Relaxed surfaces of Mg2ScCr3S8 (R-3m)

Miller indices refer to the conventional cell with roughly a = 7.3 Å, c = 17.9 Å. A slab's termination, or an adsorbate's site, needn't be the most stable one. Unless it was free, the lattice is the bulk crystal's, which may come from another functional.

A (0001) slab with CO added as an adsorbate (1 C, 12 Cr, 8 Mg, 1 O, 32 S and 4 Sc atoms, net moment 36 μB), relaxed in RPBE with the first 39 atoms held:
58
Lattice="7.3854 0 0 0 12.7918 0 0 0 26.9186" pbc="T T F"
Sc 0 12.753 6.683
S 3.693 4.554 7.622
S 2.054 7.385 7.702
S 5.331 7.385 7.702
S 1.8 1.005 7.774
S 5.586 1.005 7.774
S 0 10.703 7.828
S 0 4.251 7.873
S 3.693 10.671 7.939
Mg 0 8.218 8.563
Mg 3.693 2.448 8.662
Cr 1.89 5.376 8.984
Cr 5.495 5.376 8.984
Cr 3.693 8.477 9.049
Cr 0 2.207 9.14
Cr 1.894 11.677 9.19
Cr 5.492 11.677 9.19
S 3.693 6.381 10.306
S 0 0.009 10.357
S 1.774 3.225 10.487
S 5.611 3.225 10.487
S 0 6.339 10.528
S 3.693 12.64 10.54
S 1.94 9.665 10.565
S 5.445 9.665 10.565
Mg 3.693 2.089 11.683
Mg 0 8.559 11.709
Sc 0 4.359 12.156
Sc 3.693 10.564 12.263
Mg 0 0.043 12.735
Mg 3.693 6.365 12.709
S 0 2.284 13.879
S 1.753 5.259 13.853
S 5.633 5.259 13.853
S 3.693 8.584 13.891
S 1.918 11.698 13.932
S 5.467 11.698 13.932
S 3.693 2.123 14.061
S 0 8.543 14.112
Cr 1.802 3.243 15.236
Cr 5.583 3.243 15.236
Cr 3.693 12.725 15.286
Cr 0 6.448 15.373
Cr 1.803 9.548 15.434
Cr 5.583 9.548 15.434
Mg 7.384 12.506 15.77
Mg 3.693 6.67 15.854
S 0 4.256 16.48
S 3.693 10.668 16.54
S 1.9 1.128 16.642
S 5.485 1.128 16.643
S 3.692 4.213 16.59
S 1.642 7.539 16.708
S 5.743 7.539 16.709
S 0 10.376 16.785
Sc 3.691 2.17 17.796
C 3.655 2.255 20.274
O 3.633 2.293 21.414

A (0001) slab with H2O added as an adsorbate (12 Cr, 2 H, 8 Mg, 1 O, 32 S and 4 Sc atoms, net moment 36 μB), relaxed in RPBE with the first 39 atoms held:
59
Lattice="7.3854 0 0 0 12.7918 0 0 0 26.9186" pbc="T T F"
Sc 0 12.753 6.683
S 3.693 4.554 7.622
S 2.054 7.385 7.702
S 5.331 7.385 7.702
S 1.8 1.005 7.774
S 5.586 1.005 7.774
S 0 10.703 7.828
S 0 4.251 7.873
S 3.693 10.671 7.939
Mg 0 8.218 8.563
Mg 3.693 2.448 8.662
Cr 1.89 5.376 8.984
Cr 5.495 5.376 8.984
Cr 3.693 8.477 9.049
Cr 0 2.207 9.14
Cr 1.894 11.677 9.19
Cr 5.492 11.677 9.19
S 3.693 6.381 10.306
S 0 0.009 10.357
S 1.774 3.225 10.487
S 5.611 3.225 10.487
S 0 6.339 10.528
S 3.693 12.64 10.54
S 1.94 9.665 10.565
S 5.445 9.665 10.565
Mg 3.693 2.089 11.683
Mg 0 8.559 11.709
Sc 0 4.359 12.156
Sc 3.693 10.564 12.263
Mg 0 0.043 12.735
Mg 3.693 6.365 12.709
S 0 2.284 13.879
S 1.753 5.259 13.853
S 5.633 5.259 13.853
S 3.693 8.584 13.891
S 1.918 11.698 13.932
S 5.467 11.698 13.932
S 3.693 2.123 14.061
S 0 8.543 14.112
Cr 1.803 3.244 15.238
Cr 5.582 3.244 15.237
Cr 3.693 12.724 15.266
Cr -0.001 6.441 15.371
Cr 1.804 9.536 15.439
Cr 5.58 9.536 15.438
Mg 0.002 12.448 15.728
Mg 3.691 6.633 15.879
S 0 4.25 16.483
S 1.879 1.114 16.602
S 5.509 1.115 16.598
S 3.692 4.185 16.638
S 3.692 10.681 16.559
S 1.645 7.531 16.715
S 5.738 7.53 16.714
S 7.384 10.362 16.809
Sc 3.695 2.069 17.768
H 2.964 12.713 19.367
H 4.493 12.746 19.372
O 3.715 0.533 19.495

A (0001) slab (12 Cr, 8 Mg, 32 S and 4 Sc atoms, net moment 36 μB), relaxed in RPBE with the first 39 atoms held:
56
Lattice="7.3854 0 0 0 12.7918 0 0 0 26.9186" pbc="T T F"
Sc 0 12.753 6.683
S 3.693 4.554 7.622
S 2.054 7.385 7.702
S 5.331 7.385 7.702
S 1.8 1.005 7.774
S 5.586 1.005 7.774
S 0 10.703 7.828
S 0 4.251 7.873
S 3.693 10.671 7.939
Mg 0 8.218 8.563
Mg 3.693 2.448 8.662
Cr 1.89 5.376 8.984
Cr 5.495 5.376 8.984
Cr 3.693 8.477 9.049
Cr 0 2.207 9.14
Cr 1.894 11.677 9.19
Cr 5.492 11.677 9.19
S 3.693 6.381 10.306
S 0 0.009 10.357
S 1.774 3.225 10.487
S 5.611 3.225 10.487
S 0 6.339 10.528
S 3.693 12.64 10.54
S 1.94 9.665 10.565
S 5.445 9.665 10.565
Mg 3.693 2.089 11.683
Mg 0 8.559 11.709
Sc 0 4.359 12.156
Sc 3.693 10.564 12.263
Mg 0 0.043 12.735
Mg 3.693 6.365 12.709
S 0 2.284 13.879
S 1.753 5.259 13.853
S 5.633 5.259 13.853
S 3.693 8.584 13.891
S 1.918 11.698 13.932
S 5.467 11.698 13.932
S 3.693 2.123 14.061
S 0 8.543 14.112
Cr 1.8 3.248 15.228
Cr 5.585 3.248 15.228
Cr 3.693 12.718 15.286
Cr 0 6.447 15.371
Cr 1.802 9.549 15.436
Cr 5.583 9.549 15.436
Mg 3.692 6.71 15.846
Mg 0 12.478 15.758
S 0 4.255 16.479
S 3.692 10.671 16.548
S 3.693 4.222 16.587
S 1.896 1.123 16.655
S 5.489 1.122 16.655
S 1.64 7.542 16.716
S 5.746 7.542 16.716
S 0 10.37 16.799
Sc 3.692 2.176 17.743
